Relaxed surfaces of InSbCa3Te3 (Pm-3m)

Miller indices refer to the conventional cell with roughly a = 6.3 Å. A slab's termination, or an adsorbate's site, needn't be the most stable one. Unless it was free, the lattice is the bulk crystal's, which may come from another functional.

A (100) slab (6 Ca, 2 In, 2 Sb and 6 Te atoms), relaxed in r2SCAN+rVV10 with the first 8 atoms held:
16
Lattice="6.296 0 0 0 6.296 0 0 0 24.464" pbc="T T F"
Te 0 0 10.658
Ca 3.148 0 10.658
Ca 0 3.148 10.658
Sb 3.148 3.148 10.658
In 0 0 13.806
Te 3.148 0 13.806
Te 0 3.148 13.806
Ca 3.148 3.148 13.806
Te 3.148 0 7.347
Te 0 3.148 7.347
Ca 3.148 3.148 7.593
In 0 0 7.722
Te 0 0 16.798
Ca 3.148 0 16.924
Ca 0 3.148 16.924
Sb 3.148 3.148 17.119

A (310) slab (18 Ca, 6 In, 6 Sb and 18 Te atoms), relaxed in r2SCAN+rVV10 with the first 20 atoms held:
48
Lattice="6.296 0 0 0 19.9097 0 0 0 28.9568" pbc="T T F"
Te 0 4.977 12.487
Ca 3.148 4.977 12.487
Te 0 14.932 12.487
Ca 3.148 14.932 12.487
In 0 1.991 13.483
Te 3.148 1.991 13.483
Ca 0 11.946 13.483
Sb 3.148 11.946 13.483
Te 0 8.959 14.478
Ca 3.148 8.959 14.478
Te 0 18.914 14.478
Ca 3.148 18.914 14.478
Ca 0 5.973 15.474
Sb 3.148 5.973 15.474
In 0 15.928 15.474
Te 3.148 15.928 15.474
Te 0 2.986 16.469
Ca 3.148 2.986 16.469
Te 0 12.941 16.469
Ca 3.148 12.941 16.469
Te 3.148 19.784 7.462
In 0 19.478 8.011
Te 0 16.553 8.399
Ca 3.148 16.869 8.639
Te 3.148 13.811 9.38
In 0 13.808 9.821
Te 0 10.883 10.31
Ca 3.148 0.754 10.467
Te 0 1.161 10.509
Ca 3.148 10.931 10.592
Te 3.148 7.878 11.323
Ca 0 17.917 11.448
Sb 3.148 17.853 11.552
In 0 7.985 11.768
Ca 0 0.027 17.423
Te 3.148 10.05 17.467
Sb 3.148 0.069 17.604
In 0 10.189 17.809
Te 0 7.309 18.343
Te 0 16.951 18.337
Ca 3.148 7.123 18.417
Ca 3.148 16.959 18.421
Ca 0 14.044 19.412
Sb 3.148 14.042 19.56
Ca 3.148 11.045 20.457
Te 0 11.146 20.593
Ca 0 8.138 21.306
Sb 3.148 8.041 21.448

A (210) slab (12 Ca, 4 In, 4 Sb and 12 Te atoms), relaxed in r2SCAN+rVV10 with the first 16 atoms held:
32
Lattice="6.296 0 0 0 14.0783 0 0 0 27.6905" pbc="T T F"
Te 0 5.631 11.733
Ca 3.148 5.631 11.733
Ca 0 12.67 11.733
Sb 3.148 12.67 11.733
In 0 2.816 13.141
Te 3.148 2.816 13.141
Te 0 9.855 13.141
Ca 3.148 9.855 13.141
Te 0 0 14.549
Ca 3.148 0 14.549
Ca 0 7.039 14.549
Sb 3.148 7.039 14.549
Te 0 4.223 15.957
Ca 3.148 4.223 15.957
In 0 11.263 15.957
Te 3.148 11.263 15.957
Te 3.148 13.984 7.455
In 0 13.769 8.076
Te 0 10.943 8.822
Ca 3.148 11.26 9.016
Te 3.148 8.327 10.197
Ca 3.148 1.22 10.294
Te 0 1.602 10.291
In 0 8.426 10.604
Ca 0 1.453 17.309
Ca 3.148 8.52 17.334
Te 0 8.586 17.251
Sb 3.148 1.49 17.494
Te 0 12.699 18.593
Ca 3.148 12.71 18.735
Ca 0 9.961 19.996
Sb 3.148 9.905 20.195

A (110) slab (9 Ca, 3 In, 3 Sb and 9 Te atoms), relaxed in r2SCAN+rVV10 with the first 12 atoms held:
24
Lattice="6.296 0 0 0 8.9039 0 0 0 28.3758" pbc="T T F"
Ca 0 0 11.962
Sb 3.148 0 11.962
In 0 4.452 11.962
Te 3.148 4.452 11.962
Te 0 2.226 14.188
Ca 3.148 2.226 14.188
Te 0 6.678 14.188
Ca 3.148 6.678 14.188
In 0 0 16.414
Te 3.148 0 16.414
Ca 0 4.452 16.414
Sb 3.148 4.452 16.414
Te 3.148 0 7.424
In 0 0 8.046
Te 0 2.427 9.696
Te 0 6.477 9.696
Ca 3.148 2.078 9.773
Ca 3.148 6.825 9.773
Te 0 2.159 18.502
Te 0 6.744 18.502
Ca 3.148 2.166 18.594
Ca 3.148 6.737 18.594
Ca 0 0 20.684
Sb 3.148 0 20.908
